Sc2Ir3Ga (R-3m)

Sc2Ir3Ga was built from Y2Ir3Ga (R-3m; itself a constructed crystal) by replacing Y by Sc.

Method
Our DFT code relaxed the cell in r2SCAN, with our DFT code's soft PAW datasets, plane waves to 500 eV, Gaussian smearing of 0.1 eV. A copy was also relaxed with PBEsol (our DFT code).

Computing times, on virtual CPUs of a shared Intel Xeon server
Method | k-points | One run
r2SCAN (our DFT code) | 9×9×9 | 1.8 min on 1 CPU
PBEsol (our DFT code) | 9×9×9 | 67 s on 1 CPU
SCAN+rVV10 (VASP) | 9×9×9 | not given
r2SCAN+rVV10 (VASP) | 9×9×9 | not given
HSE06 (our DFT code) | 7×7×7 | 2.1 min on 4 CPUs
HISS (our DFT code) | 7×7×7 | 2.4 min on 4 CPUs
One run is the wall time to compute the 6-atom cell from scratch, at fixed geometry with those k-points, plus any analysis of its bands, orbitals and charges, which differs between methods.

The plasma energy is the unscreened one, from the bands' slopes on the Fermi surface, which was sampled on a fine grid of its own, and not on the k-mesh. It is not the plasmon's energy, which is shifted by transitions between bands. Among metals that have been measured, Drude fits to optical data mostly come within 10% of such values for simple and noble metals. They are up to about 40% lower for transition metals and their compounds, and lower still for strongly correlated ones. The mean over directions is a root mean square, and can be far from the value in any one direction: here the values in the basal plane and along c differ by a factor of up to 1.7. Spin-orbit coupling can matter with Ir: in tests on metals with 5d elements, it lowered the plasma energy by 5% typically and 17% at most. The product ρλ of resistivity and mean free path follows from the Fermi surface alone, which was sampled on a fine grid of its own, and not on the k-mesh. It assumes one mean free path λ for all electrons, and gives neither ρ nor λ by itself. The smaller it is, the less resistivity a thin film's or wire's surfaces add. As a guide to real films it is rough: among metals that have been measured, fits to resistivity against thickness match it for some, and are larger for most, at times tenfold. The mean over directions is a harmonic one, and can be far from the value in any one direction: here the values in the basal plane and along c differ by a factor of up to 2.3. Spin-orbit coupling can matter with Ir: in tests on W and Pt, it raised ρλ by 10 to 25%.

Structure
The crystal is trigonal (R-3m). Its primitive cell in extended XYZ format, in Å:
6
Lattice="2.7036 1.5609 3.893 -2.7036 1.5609 3.893 0 -3.1218 3.893" pbc="T T T"
Ga 0 0 0
Sc 0 0 4.351
Sc 0 0 7.328
Ir 0 -1.561 1.947
Ir 1.352 0.78 1.947
Ir -1.352 0.78 1.947

Properties
Formation energy (eV/atom): r2SCAN gives −0.892, PBEsol gives −0.800
Volume per atom (Å³): r2SCAN gives 16.43, PBEsol gives 16.19
Drude plasma energy (mean over directions), in eV: r2SCAN gives 4.10, PBEsol gives 4.07
Resistivity times mean free path, ρλ (mean over directions), in 10⁻¹⁶ Ω m²: r2SCAN gives 13.1, PBEsol gives 12.5

It has no band gap in r2SCAN, and the states at the Fermi level are mainly Ir d and Sc d. It has none in HSE06 or HISS either.

Stability
At 0 K, PBEsol finds an imaginary vibration in a supercell of 48 atoms, which may only come from too few k-points.